Relaxed point defects in LuTaO4 (P2/c)

Each is one defect in a periodic cell, named by the atoms that it adds and removes. Nearby atoms may have rearranged, and its site needn't be the most stable one. Unless it was free, the lattice is the bulk crystal's, which may come from another functional.

One O vacancy (Lu32O127Ta32), loosely relaxed in r2SCAN:
191
Lattice="-9.044 0 -10.3744 10.1082 -10.8529 -0.0358 -10.1082 -10.8529 0.0358" pbc="T T T"
O -10.39 -13.213 -10.353
O -5.34 -13.21 -10.375
O -10.386 -7.784 -10.353
O -5.332 -7.786 -10.368
O -10.391 -2.355 -10.351
O -10.345 -18.659 -10.343
O -15.444 -13.211 -10.33
O -7.876 -16.806 -9.911
O -12.885 -16.727 -9.867
O -12.894 -11.293 -9.863
O -7.844 -11.299 -9.883
O -2.79 -11.289 -9.902
O -12.888 -5.864 -9.874
O -7.838 -5.865 -9.885
O -17.948 -11.277 -9.832
Ta -6.657 -17.962 -9.105
Lu -9.178 -15.04 -9.079
Lu -4.13 -15.03 -9.095
Ta -11.701 -12.495 -9.061
Ta -6.652 -12.499 -9.079
Ta -1.599 -12.491 -9.098
Lu -9.176 -9.596 -9.068
Lu -4.124 -9.592 -9.09
Lu 0.936 -9.606 -9.096
Ta -11.704 -7.066 -9.064
Ta -6.65 -7.068 -9.078
Ta -1.584 -7.08 -9.103
Lu -9.177 -4.167 -9.069
Lu -4.12 -4.172 -9.089
Ta -6.648 -1.637 -9.074
Lu -14.226 -9.601 -9.043
O -10.508 -16.728 -8.26
O -5.441 -16.745 -8.31
O -10.511 -11.296 -8.252
O -5.464 -11.295 -8.276
O -0.404 -11.29 -8.294
O -10.51 -5.868 -8.258
O -5.458 -5.867 -8.277
O -15.566 -11.295 -8.227
O -7.995 -18.706 -7.857
O -5.599 -19.346 -7.758
O -10.65 -13.93 -7.757
O -5.604 -13.926 -7.769
O -0.55 -13.918 -7.786
O -13.015 -13.215 -7.773
O -7.969 -13.216 -7.789
O -2.915 -13.209 -7.809
O -5.601 -8.494 -7.762
O -0.552 -8.504 -7.786
O -13.015 -7.788 -7.773
O -7.965 -7.785 -7.785
O -2.908 -7.786 -7.812
O -5.6 -3.07 -7.768
O -7.966 -2.363 -7.79
O -10.651 -8.495 -7.749
O -8.091 -15.861 -7.303
O -3.055 -15.839 -7.304
O -13.155 -10.418 -7.259
O -8.107 -10.412 -7.272
O -3.059 -10.413 -7.3
O 1.999 -10.434 -7.307
O -8.106 -4.989 -7.279
O -3.049 -4.988 -7.301
Ta -6.915 -20.08 -6.482
Lu -9.432 -17.552 -6.482
Lu -4.4 -17.541 -6.503
Ta -11.965 -14.642 -6.462
Ta -6.922 -14.642 -6.484
Ta -1.869 -14.636 -6.498
Lu -9.441 -12.108 -6.46
Lu -4.393 -12.108 -6.485
Lu 0.66 -12.115 -6.501
Ta -11.965 -9.213 -6.458
Ta -6.919 -9.206 -6.468
Ta -1.868 -9.214 -6.493
Lu -9.442 -6.683 -6.461
Lu -4.388 -6.685 -6.486
Ta -6.916 -3.785 -6.477
Lu -14.491 -12.117 -6.448
O -5.73 -15.84 -5.683
O -0.673 -15.835 -5.7
O -5.732 -10.411 -5.666
O -0.677 -10.415 -5.69
O 4.381 -10.42 -5.705
O -5.722 -4.984 -5.677
O -0.663 -4.992 -5.699
O -10.777 -10.412 -5.647
O -3.181 -19.348 -5.209
O -5.872 -18.643 -5.169
O -8.233 -13.921 -5.192
O -3.182 -13.915 -5.206
O 1.876 -13.914 -5.224
O -5.866 -13.214 -5.168
O -0.818 -13.21 -5.18
O -8.231 -8.493 -5.169
O -3.181 -8.49 -5.205
O 1.873 -8.488 -5.244
O -5.868 -7.781 -5.158
O -0.811 -7.784 -5.189
O -3.173 -3.066 -5.209
O -5.867 -2.358 -5.166
O -10.918 -13.214 -5.148
O -10.926 -7.783 -5.146
O -8.371 -16.719 -4.69
O -3.334 -16.717 -4.709
O -13.428 -11.292 -4.659
O -8.379 -11.29 -4.653
O -3.326 -11.287 -4.694
O 1.732 -11.288 -4.712
O -8.378 -5.867 -4.665
O -3.314 -5.862 -4.699
Ta -2.147 -17.917 -3.906
Lu -4.661 -15.02 -3.89
Lu 0.392 -15.008 -3.911
Ta -7.175 -12.496 -3.873
Ta -2.135 -12.486 -3.892
Ta 2.928 -12.487 -3.912
Lu -4.667 -9.582 -3.874
Lu 0.398 -9.591 -3.905
Lu 5.452 -9.592 -3.92
Ta -7.178 -7.065 -3.856
Ta -2.124 -7.065 -3.897
Ta 2.927 -7.065 -3.917
Lu -4.652 -4.159 -3.888
Lu 0.4 -4.167 -3.905
Ta -2.126 -1.639 -3.894
Lu -9.709 -9.59 -3.846
O -5.996 -16.716 -3.074
O -0.963 -16.696 -3.115
O -6.005 -11.284 -3.061
O -0.942 -11.286 -3.088
O 4.115 -11.284 -3.106
O -0.933 -5.863 -3.092
O -5.997 -5.836 -3.079
O -11.053 -11.286 -3.049
O -1.084 -19.327 -2.581
O -3.45 -18.635 -2.605
O -6.134 -13.918 -2.562
O -1.084 -13.911 -2.579
O 3.978 -13.907 -2.602
O -8.493 -13.195 -2.578
O -3.451 -13.203 -2.602
O 1.612 -13.201 -2.621
O -1.075 -8.491 -2.581
O 3.974 -8.49 -2.599
O -3.435 -7.781 -2.603
O 1.611 -7.784 -2.627
O -1.077 -3.064 -2.582
O -3.442 -2.353 -2.604
O -6.123 -8.449 -2.542
O -8.494 -7.766 -2.545
O -3.592 -15.834 -2.099
O 1.453 -15.824 -2.116
O -3.591 -10.407 -2.091
O 1.466 -10.409 -2.111
O 6.525 -10.41 -2.131
O -3.579 -4.98 -2.101
O 1.471 -4.98 -2.115
O -8.712 -10.346 -1.997
Ta -2.388 -20.067 -1.293
Lu -4.922 -17.534 -1.283
Lu 0.1 -17.513 -1.348
Ta -7.449 -14.633 -1.269
Ta -2.404 -14.63 -1.295
Ta 2.661 -14.634 -1.319
Lu -9.975 -12.097 -1.259
Lu -4.932 -12.099 -1.274
Lu 0.129 -12.11 -1.3
Lu 5.186 -12.109 -1.318
Ta -2.392 -9.21 -1.29
Ta 2.659 -9.21 -1.31
Lu -4.917 -6.676 -1.295
Lu 0.134 -6.683 -1.301
Ta -2.391 -3.781 -1.291
Ta -7.453 -9.179 -1.221
O -1.218 -15.838 -0.49
O 3.844 -15.839 -0.516
O -1.205 -10.413 -0.484
O 3.849 -10.41 -0.504
O 8.897 -10.416 -0.513
O -1.199 -4.983 -0.488
O 3.851 -4.984 -0.505
O -6.277 -10.408 -0.436
O -3.713 -13.918 0
O 1.348 -13.941 -0.011
O 6.398 -13.917 -0.037
O -3.707 -8.496 0.002
O 1.346 -8.493 -0.017
O 6.416 -8.492 -0.038
O -6.388 -7.782 0.022
O 1.345 -3.06 -0.015

One O vacancy (Lu16O63Ta16, charge +2), relaxed in HSE06:
95
Lattice="0 10.8529 0 -10.1082 5.4265 0.0358 -1.0641 5.4265 10.4102" pbc="T T T"
O -1.209 2.998 0.041
O -1.406 8.465 0.03
O -6.38 13.892 0.072
O -3.778 4.968 0.536
O -8.978 10.314 0.466
O -3.854 10.421 0.509
O -8.873 5.01 0.552
Ta -2.592 3.744 1.303
Lu -0.148 6.661 1.279
Ta -2.708 9.188 1.31
Lu -5.164 12.134 1.31
Ta -7.706 14.622 1.347
Lu -0.222 1.133 1.387
Lu -5.147 6.607 1.424
Ta -7.773 9.285 1.412
O -1.43 4.957 2.106
O -6.459 10.391 2.086
O -1.494 10.368 2.128
O -6.533 4.961 2.179
O -9.085 8.397 2.499
O -1.614 2.34 2.633
O -1.626 7.756 2.615
O -3.984 8.45 2.593
O -9.029 13.884 2.605
O -3.941 13.911 2.578
O -6.668 7.834 2.681
O -6.667 13.192 2.652
O -9.06 11.209 3.056
O -4.114 11.295 3.113
O -4.088 5.84 3.16
O -9.156 16.704 3.17
Ta -7.967 7.062 3.94
Ta -2.899 7.062 3.927
Lu -10.502 9.588 3.946
Lu -5.44 9.589 3.928
Ta -7.977 12.485 3.926
Ta -2.934 12.493 3.912
Lu -10.5 14.992 3.96
Lu -5.427 15.004 3.951
O -6.785 5.895 4.748
O -1.723 5.851 4.714
O -1.735 11.298 4.692
O -6.806 11.284 4.759
O -9.267 7.847 5.193
O -4.229 7.818 5.19
O -1.872 8.464 5.232
O -9.29 13.211 5.196
O -4.228 13.251 5.186
O -6.941 13.92 5.241
O -1.861 13.912 5.232
O -6.916 8.535 5.317
O -9.439 10.436 5.741
O -4.387 10.426 5.71
O -9.44 15.838 5.743
O -4.366 15.854 5.739
Lu -5.707 6.726 6.523
Lu -0.674 6.705 6.501
Ta -3.203 9.216 6.489
Ta -8.254 9.256 6.549
Lu -5.66 12.149 6.46
Lu -0.672 12.152 6.474
Ta -8.24 14.663 6.526
Ta -3.153 14.666 6.513
O -2.017 10.45 7.247
O -1.997 5.014 7.336
O -7.069 15.885 7.322
O -7.318 10.646 7.529
O -2.111 7.846 7.836
O -4.474 8.512 7.797
O -2.148 13.227 7.837
O -7.029 13.293 7.831
O -9.459 13.866 7.841
O -4.456 13.963 7.806
O -9.548 19.374 7.802
O -7.17 7.885 7.884
O -4.679 11.326 8.302
O -9.693 16.77 8.31
O -4.629 16.764 8.322
O -9.8 11.363 8.43
Ta -8.234 12.244 8.872
Lu -0.96 9.679 8.977
Ta -3.391 7.081 9.111
Ta -3.498 12.529 9.111
Lu -0.946 15.004 9.131
Lu -5.912 15.116 9.055
Ta -8.49 17.944 9.129
Lu -5.933 9.585 9.168
O -2.301 11.307 9.878
O -7.356 16.687 9.935
O -2.278 16.689 9.935
O -7.214 11.239 10.038
O -4.694 7.809 10.386
O -4.886 13.26 10.377
O -8.302 13.586 10.374
O -9.814 18.645 10.41

One O vacancy (Lu16O63Ta16, charge +1, atomic moments summing to 0.5 μB), loosely relaxed in HSE06:
95
Lattice="0 10.8529 0 -10.1082 5.4265 0.0358 -1.0641 5.4265 10.4102" pbc="T T T"
O -1.258 3.026 0.031
O -1.373 8.493 0.016
O -8.747 13.211 0.031
O -6.395 13.927 0.042
O -8.871 5.012 0.532
O -3.811 4.96 0.522
O -8.93 10.281 0.478
O -3.861 10.403 0.525
Ta -2.615 3.756 1.304
Lu -0.134 6.663 1.298
Ta -2.674 9.199 1.311
Lu -5.16 12.143 1.318
Ta -7.71 14.631 1.338
Lu -0.178 1.191 1.35
Lu -5.153 6.633 1.36
Ta -7.669 9.262 1.373
O -6.521 4.972 2.139
O -1.44 4.961 2.101
O -1.47 10.389 2.113
O -6.504 10.442 2.153
O -9.032 8.413 2.509
O -1.609 2.351 2.626
O -6.651 7.812 2.633
O -1.617 7.766 2.606
O -3.962 8.478 2.611
O -6.665 13.215 2.645
O -9.021 13.911 2.625
O -3.946 13.917 2.595
O -4.097 5.859 3.134
O -9.116 11.265 3.099
O -4.109 11.304 3.117
O -9.159 16.706 3.152
Ta -7.963 7.065 3.916
Ta -2.907 7.065 3.917
Lu -10.488 9.581 3.934
Lu -5.429 9.595 3.94
Ta -7.973 12.502 3.936
Ta -2.928 12.502 3.917
Lu -5.444 15.011 3.933
Lu -10.5 15.015 3.954
O -6.785 5.879 4.724
O -1.72 5.859 4.7
O -6.79 11.302 4.734
O -1.731 11.305 4.695
O -9.28 7.805 5.181
O -4.225 7.789 5.206
O -6.929 8.491 5.238
O -1.876 8.474 5.22
O -9.286 13.203 5.24
O -4.232 13.222 5.207
O -6.947 13.926 5.238
O -1.875 13.919 5.228
O -9.428 10.404 5.738
O -4.383 10.404 5.718
O -4.378 15.832 5.728
O -9.443 15.825 5.754
Lu -5.714 6.678 6.521
Lu -0.67 6.666 6.5
Ta -8.232 9.212 6.531
Ta -3.197 9.198 6.5
Lu -5.703 12.107 6.512
Lu -0.665 12.136 6.484
Ta -8.25 14.636 6.545
Ta -3.186 14.637 6.519
O -2.01 4.991 7.321
O -2.022 10.435 7.262
O -7.061 15.834 7.334
O -7.079 10.423 7.356
O -7.193 7.793 7.842
O -2.128 7.816 7.824
O -4.481 8.497 7.811
O -7.173 13.206 7.819
O -2.152 13.223 7.826
O -4.496 13.938 7.819
O -9.541 19.368 7.824
O -9.516 13.947 7.906
O -4.651 11.316 8.324
O -4.644 16.738 8.334
O -9.712 16.769 8.334
O -9.744 11.338 8.371
Lu -0.982 9.665 9.021
Ta -3.428 7.068 9.109
Lu -5.963 9.598 9.13
Ta -8.436 12.453 9.083
Ta -3.475 12.525 9.116
Lu -5.984 15.049 9.125
Lu -0.933 15.026 9.113
Ta -8.503 17.941 9.134
O -2.264 5.86 9.924
O -2.283 11.316 9.905
O -7.283 11.302 9.964
O -7.338 16.732 9.954
O -4.712 7.789 10.408
O -4.81 13.231 10.409
O -7.658 13.919 10.38

One O vacancy (Lu16O63Ta16), loosely relaxed in HSE06:
95
Lattice="0 10.8529 0 -10.1082 5.4265 0.0358 -1.0641 5.4265 10.4102" pbc="T T T"
O -1.306 3.049 0.022
O -1.35 8.495 0.008
O -8.744 13.189 0.042
O -6.403 13.921 0.032
O -3.838 4.96 0.521
O -8.934 10.308 0.503
O -3.84 10.396 0.503
O -8.898 15.822 0.548
Ta -2.643 3.758 1.307
Lu -10.224 6.665 1.344
Lu -5.18 6.668 1.328
Lu -0.136 6.657 1.298
Ta -7.717 9.155 1.297
Ta -2.657 9.201 1.306
Lu -5.191 12.089 1.311
Ta -7.709 14.62 1.338
O -6.52 4.96 2.136
O -1.462 4.959 2.107
O -6.505 10.371 2.086
O -1.456 10.391 2.101
O -1.622 2.341 2.609
O -6.665 7.785 2.645
O -1.612 7.767 2.607
O -9.048 8.427 2.558
O -3.954 8.494 2.61
O -6.671 13.196 2.636
O -9.017 13.91 2.636
O -3.958 13.922 2.61
O -4.11 5.877 3.126
O -9.152 11.282 3.125
O -4.113 11.301 3.109
O -9.165 16.709 3.15
Ta -7.976 7.065 3.924
Ta -2.915 7.073 3.913
Lu -10.498 9.591 3.94
Lu -5.462 9.597 3.9
Ta -7.984 12.499 3.934
Ta -2.933 12.499 3.908
Lu -10.504 15.021 3.949
Lu -5.445 15.02 3.928
O -6.79 5.875 4.724
O -1.727 5.874 4.708
O -6.796 11.299 4.724
O -1.736 11.305 4.697
O -9.287 7.801 5.205
O -4.229 7.784 5.209
O -6.937 8.491 5.235
O -1.886 8.491 5.217
O -9.283 13.206 5.242
O -4.233 13.211 5.21
O -6.936 13.915 5.244
O -1.881 13.92 5.216
O -4.398 10.405 5.71
O -4.378 15.827 5.721
O -9.438 10.406 5.756
O -9.441 15.819 5.755
Lu -5.718 6.686 6.519
Ta -8.234 9.21 6.534
Ta -3.212 9.207 6.501
Lu -5.734 12.119 6.53
Lu -0.669 12.114 6.489
Ta -3.184 14.632 6.513
Lu -10.771 12.108 6.56
Ta -8.238 14.627 6.552
O -2.007 4.983 7.312
O -7.068 10.42 7.336
O -2.025 10.422 7.279
O -7.063 15.857 7.317
O -7.2 7.799 7.833
O -2.155 7.804 7.819
O -4.5 8.511 7.817
O -2.145 13.218 7.817
O -4.488 13.932 7.814
O -9.541 19.378 7.841
O -7.191 13.264 7.862
O -9.545 13.942 7.87
O -4.656 11.319 8.324
O -4.641 16.744 8.314
O -9.716 16.76 8.336
O -9.776 11.378 8.425
Ta -3.448 7.076 9.117
Lu -5.989 9.616 9.132
Lu -0.963 9.625 9.057
Ta -3.459 12.513 9.114
Lu -5.987 15.033 9.107
Lu -0.932 15.042 9.113
Ta -8.51 17.94 9.129
Ta -8.514 12.537 9.191
O -2.273 5.876 9.921
O -2.278 11.306 9.909
O -7.325 16.737 9.915
O -7.339 11.31 9.962
O -4.742 7.78 10.418
O -4.76 13.203 10.422
O -7.456 13.93 10.421

One O vacancy (Lu16O63Ta16, charge -1, atomic moments summing to 0.7 μB), loosely relaxed in HSE06:
95
Lattice="0 10.8529 0 -10.1082 5.4265 0.0358 -1.0641 5.4265 10.4102" pbc="T T T"
O -3.674 2.337 0.022
O -1.302 3.051 0.018
O -3.654 7.746 0.031
O -6.284 8.474 0.042
O -8.74 13.19 0.031
O -6.394 13.903 0.031
O -3.839 4.952 0.517
O -8.972 10.35 0.541
O -3.83 10.377 0.491
O -8.909 15.803 0.559
Ta -7.744 9.093 1.234
Ta -2.647 3.752 1.303
Lu -10.203 6.662 1.349
Lu -5.234 6.679 1.281
Ta -2.644 9.192 1.303
Lu -5.216 12.045 1.301
Lu -10.229 12.068 1.33
Ta -7.703 14.612 1.33
O -6.531 4.965 2.132
O -1.47 4.954 2.11
O -6.506 10.358 2.05
O -1.446 10.384 2.1
O -1.625 2.327 2.601
O -1.601 7.763 2.607
O -9.062 8.417 2.557
O -3.93 8.517 2.626
O -6.661 13.198 2.629
O -9.009 13.905 2.629
O -3.948 13.938 2.627
O -6.638 7.803 2.689
O -4.122 5.896 3.112
O -4.116 11.307 3.099
O -9.173 11.292 3.152
O -9.159 16.704 3.155
Ta -7.97 7.074 3.917
Ta -2.919 7.073 3.908
Lu -10.493 9.592 3.933
Lu -5.494 9.597 3.853
Ta -7.98 12.496 3.923
Ta -2.935 12.497 3.903
Lu -10.499 15.014 3.944
Lu -5.442 15.034 3.917
O -6.791 5.875 4.724
O -1.729 5.877 4.71
O -6.797 11.297 4.72
O -1.736 11.302 4.692
O -9.285 7.803 5.208
O -4.217 7.768 5.222
O -6.931 8.487 5.242
O -1.882 8.499 5.215
O -9.274 13.207 5.227
O -4.226 13.201 5.217
O -6.922 13.911 5.232
O -1.875 13.918 5.208
O -4.398 10.395 5.697
O -9.437 15.817 5.747
O -4.376 15.818 5.717
O -9.446 10.407 5.769
Lu -5.714 6.691 6.515
Ta -8.233 9.208 6.529
Ta -3.21 9.209 6.503
Lu -5.738 12.119 6.53
Lu -0.668 12.099 6.48
Ta -8.225 14.621 6.536
Ta -3.176 14.629 6.508
Lu -10.762 12.122 6.571
O -2 4.978 7.307
O -7.062 10.419 7.311
O -2.015 10.414 7.284
O -7.059 15.864 7.303
O -7.2 7.803 7.83
O -2.161 7.792 7.812
O -4.502 8.522 7.824
O -2.131 13.213 7.808
O -9.556 13.927 7.813
O -4.471 13.935 7.818
O -9.535 19.386 7.848
O -7.178 13.292 7.863
O -4.646 11.323 8.311
O -4.637 16.748 8.307
O -9.707 16.758 8.323
O -9.817 11.418 8.48
Ta -3.446 7.079 9.118
Lu -6.006 9.641 9.132
Ta -3.442 12.505 9.113
Lu -11.017 15.047 9.123
Lu -5.988 15.023 9.09
Ta -8.508 17.94 9.125
Lu -11.035 20.477 9.15
Ta -8.544 12.595 9.218
O -2.274 5.878 9.925
O -7.32 11.297 9.915
O -2.272 11.297 9.905
O -7.324 16.724 9.887
O -2.393 13.922 10.41

One O vacancy (Lu16O63Ta16, charge -2), relaxed in HSE06:
95
Lattice="0 10.8529 0 -10.1082 5.4265 0.0358 -1.0641 5.4265 10.4102" pbc="T T T"
O -1.306 3.062 0.005
O -8.739 13.177 0.031
O -6.392 13.889 0.033
O -3.67 2.313 0.057
O -3.62 7.705 0.085
O -6.2 8.479 0.064
O -3.85 4.937 0.521
O -3.836 10.356 0.488
O -9.001 10.368 0.57
O -8.929 15.765 0.57
Lu -5.317 6.682 1.243
Ta -7.76 9.035 1.163
Ta -2.65 3.748 1.302
Lu -10.155 6.671 1.339
Ta -2.641 9.188 1.31
Lu -5.243 12.01 1.296
Lu -10.229 12.055 1.331
Ta -7.704 14.597 1.327
O -6.52 10.367 2.042
O -6.556 4.97 2.134
O -1.473 4.952 2.113
O -1.435 10.381 2.092
O -1.622 2.317 2.59
O -1.595 7.753 2.604
O -9.061 8.431 2.577
O -6.651 13.206 2.633
O -9.005 13.897 2.632
O -6.605 7.837 2.727
O -3.889 8.577 2.69
O -3.927 13.978 2.67
O -4.148 5.93 3.108
O -4.127 11.333 3.096
O -9.187 11.298 3.174
O -9.161 16.708 3.165
Lu -5.52 9.614 3.831
Ta -7.968 7.094 3.903
Ta -2.928 7.082 3.908
Lu -10.493 9.596 3.931
Ta -7.977 12.496 3.919
Ta -2.934 12.508 3.899
Lu -10.505 15.013 3.936
Lu -5.452 15.054 3.911
O -6.795 5.883 4.718
O -1.735 5.88 4.708
O -6.801 11.302 4.731
O -1.739 11.302 4.683
O -9.278 7.798 5.222
O -1.879 8.507 5.213
O -9.267 13.201 5.222
O -4.217 13.186 5.241
O -6.919 13.914 5.226
O -1.872 13.917 5.207
O -4.201 7.74 5.262
O -6.929 8.489 5.251
O -4.406 10.385 5.703
O -9.448 15.809 5.743
O -4.388 15.802 5.723
O -9.458 10.404 5.783
Lu -5.723 6.694 6.514
Ta -8.236 9.205 6.532
Ta -3.214 9.206 6.511
Lu -5.747 12.123 6.542
Lu -0.678 12.085 6.473
Ta -8.229 14.611 6.531
Ta -3.179 14.619 6.513
Lu -10.766 12.131 6.578
O -2.003 4.974 7.301
O -7.068 10.426 7.3
O -2.009 10.405 7.284
O -7.074 15.877 7.291
O -7.202 7.811 7.83
O -2.184 7.771 7.796
O -2.131 13.206 7.804
O -9.581 13.908 7.766
O -4.463 13.945 7.843
O -4.504 8.544 7.851
O -7.186 13.318 7.872
O -9.531 19.401 7.866
O -4.654 11.336 8.318
O -9.705 16.763 8.312
O -4.649 16.762 8.308
O -9.873 11.456 8.531
Ta -3.452 7.085 9.128
Lu -6.023 9.66 9.137
Ta -3.44 12.504 9.128
Lu -10.968 15.045 9.148
Lu -6.006 15.026 9.071
Lu -0.938 15.057 9.115
Ta -8.513 17.944 9.12
Ta -8.6 12.645 9.272
O -2.282 5.881 9.929
O -7.317 11.289 9.88
O -2.27 11.292 9.901
O -7.331 16.717 9.868
O -2.387 13.927 10.403

One interstitial H atom (HLu32O128Ta32, charge +1), loosely relaxed in r2SCAN:
193
Lattice="-9.044 0 -10.3744 10.1082 -10.8529 -0.0358 -10.1082 -10.8529 0.0358" pbc="T T T"
O -7.691 -19.354 -10.376
O -10.387 -13.214 -10.353
O -5.333 -13.212 -10.378
O -10.391 -7.79 -10.355
O -5.33 -7.791 -10.378
O -10.375 -18.654 -10.348
O -15.443 -7.785 -10.328
O -10.378 -2.363 -10.348
O -12.884 -16.724 -9.873
O -7.845 -16.72 -9.889
O -12.911 -11.294 -9.864
O -7.839 -11.29 -9.89
O -2.771 -11.287 -9.906
O -12.894 -5.86 -9.873
O -7.845 -5.87 -9.887
O -17.963 -11.325 -9.822
Ta -6.642 -17.896 -9.09
Lu -9.177 -15.011 -9.072
Lu -4.124 -15.001 -9.107
Ta -11.706 -12.495 -9.068
Ta -6.649 -12.49 -9.085
Ta -1.581 -12.482 -9.098
Lu -14.226 -9.59 -9.07
Lu -9.18 -9.595 -9.072
Lu -4.119 -9.594 -9.091
Lu 0.912 -9.588 -9.148
Ta -11.702 -7.062 -9.07
Ta -6.649 -7.071 -9.087
Ta -1.588 -7.07 -9.1
Lu -9.192 -4.179 -9.081
Lu -4.111 -4.186 -9.1
Ta -6.637 -1.717 -9.14
O -10.51 -16.717 -8.263
O -5.459 -16.69 -8.289
O -10.524 -11.29 -8.26
O -5.456 -11.288 -8.284
O -0.373 -11.292 -8.288
O -10.513 -5.863 -8.26
O -5.456 -5.873 -8.283
O -15.678 -11.286 -8.208
O -7.926 -18.642 -7.763
O -10.664 -13.917 -7.753
O -5.598 -13.91 -7.771
O -0.533 -13.913 -7.771
O -13.03 -13.208 -7.777
O -7.966 -13.209 -7.795
O -2.896 -13.202 -7.811
O -10.657 -8.495 -7.751
O -5.598 -8.494 -7.772
O -0.523 -8.495 -7.784
O -13.008 -7.774 -7.776
O -7.963 -7.782 -7.792
O -2.896 -7.786 -7.808
O -5.61 -3.085 -7.809
O -7.948 -2.307 -7.771
O -5.533 -19.277 -7.741
H 2.797 -10.997 -7.55
O -8.104 -15.839 -7.284
O -3.048 -15.829 -7.319
O -13.187 -10.403 -7.272
O -8.109 -10.413 -7.284
O -3.041 -10.412 -7.305
O 2.073 -10.388 -7.291
O -8.115 -4.966 -7.291
O -3.05 -4.991 -7.306
Lu -9.459 -17.519 -6.472
Lu -4.344 -17.485 -6.51
Ta -11.979 -14.634 -6.464
Ta -6.916 -14.629 -6.482
Ta -1.861 -14.635 -6.495
Lu 0.615 -12.157 -6.468
Lu -14.494 -12.108 -6.461
Lu -9.448 -12.108 -6.472
Lu -4.389 -12.107 -6.493
Ta -11.979 -9.209 -6.466
Ta -6.918 -9.21 -6.481
Ta -1.857 -9.209 -6.497
Lu -9.441 -6.685 -6.472
Lu -4.392 -6.686 -6.49
Ta -6.92 -3.777 -6.485
Ta -6.799 -19.857 -6.391
O -5.72 -15.828 -5.679
O -0.675 -15.841 -5.695
O -10.795 -10.412 -5.658
O -5.726 -10.412 -5.678
O -0.659 -10.415 -5.7
O 4.371 -10.357 -5.725
O -5.724 -4.971 -5.681
O -0.679 -4.983 -5.695
O -3.192 -19.339 -5.214
O -5.865 -18.565 -5.161
O -8.236 -13.914 -5.194
O -3.181 -13.914 -5.213
O 1.868 -13.923 -5.225
O -5.872 -13.202 -5.172
O -0.819 -13.222 -5.172
O -8.234 -8.493 -5.189
O -3.174 -8.494 -5.211
O 1.878 -8.455 -5.203
O -10.93 -7.785 -5.153
O -5.869 -7.783 -5.167
O -0.809 -7.786 -5.184
O -3.19 -3.057 -5.216
O -5.884 -2.332 -5.199
O -10.93 -13.21 -5.147
O -8.386 -16.694 -4.679
O -3.308 -16.705 -4.702
O -13.442 -11.287 -4.67
O -8.383 -11.289 -4.678
O -3.32 -11.288 -4.7
O 1.725 -11.295 -4.724
O -8.374 -5.867 -4.682
O -3.32 -5.865 -4.702
Ta -2.129 -17.92 -3.899
Lu -4.65 -15.013 -3.891
Lu 0.397 -15.025 -3.9
Ta -7.188 -12.49 -3.88
Ta -2.141 -12.491 -3.887
Ta 2.918 -12.491 -3.917
Lu -9.712 -9.594 -3.871
Lu -4.659 -9.59 -3.889
Lu 0.391 -9.598 -3.9
Lu 5.474 -9.602 -3.891
Ta -7.184 -7.068 -3.876
Ta -2.129 -7.064 -3.896
Ta 2.883 -7.026 -3.868
Lu -4.654 -4.17 -3.887
Lu 0.385 -4.152 -3.906
Ta -2.137 -1.635 -3.898
O -6 -16.707 -3.058
O -0.939 -16.721 -3.091
O -11.055 -11.287 -3.056
O -5.999 -11.288 -3.071
O -0.94 -11.291 -3.094
O 4.121 -11.293 -3.121
O -5.992 -5.866 -3.076
O -0.942 -5.861 -3.091
O -1.082 -19.344 -2.582
O -3.45 -18.652 -2.613
O -6.133 -13.927 -2.583
O -1.084 -13.921 -2.58
O 3.971 -13.919 -2.613
O -8.497 -13.215 -2.582
O -3.449 -13.217 -2.606
O 1.607 -13.212 -2.626
O -6.135 -8.496 -2.557
O -1.08 -8.495 -2.583
O 3.958 -8.495 -2.622
O -8.499 -7.789 -2.581
O -3.443 -7.784 -2.606
O 1.6 -7.77 -2.6
O -1.082 -3.056 -2.581
O -3.448 -2.359 -2.61
O -3.582 -15.846 -2.101
O 1.467 -15.843 -2.114
O -8.647 -10.413 -2.068
O -3.586 -10.415 -2.1
O 1.472 -10.413 -2.121
O 6.529 -10.421 -2.13
O -3.586 -4.984 -2.098
O 1.473 -5.002 -2.133
Ta -2.393 -20.063 -1.295
Lu -4.913 -17.543 -1.28
Lu 0.131 -17.536 -1.308
Ta -7.433 -14.665 -1.3
Ta -2.391 -14.647 -1.291
Ta 2.657 -14.636 -1.317
Lu -9.981 -12.114 -1.275
Lu -4.914 -12.109 -1.297
Lu 0.132 -12.113 -1.301
Lu 5.187 -12.115 -1.319
Ta -7.45 -9.215 -1.272
Ta -2.395 -9.215 -1.295
Ta 2.664 -9.217 -1.309
Lu -4.92 -6.683 -1.287
Lu 0.119 -6.683 -1.293
Ta -2.398 -3.782 -1.295
O -1.202 -15.847 -0.484
O 3.848 -15.839 -0.512
O -6.272 -10.425 -0.456
O -1.209 -10.417 -0.489
O 3.86 -10.415 -0.512
O 8.906 -10.417 -0.527
O -1.211 -4.99 -0.49
O 3.856 -5.006 -0.512
O -3.702 -13.925 -0.003
O 1.347 -13.92 -0.022
O 6.406 -13.907 -0.039
O -6.368 -13.238 0.006
O -3.714 -8.496 -0.003
O 1.349 -8.501 -0.018
O 6.407 -8.491 -0.041
O 1.362 -3.101 -0.024
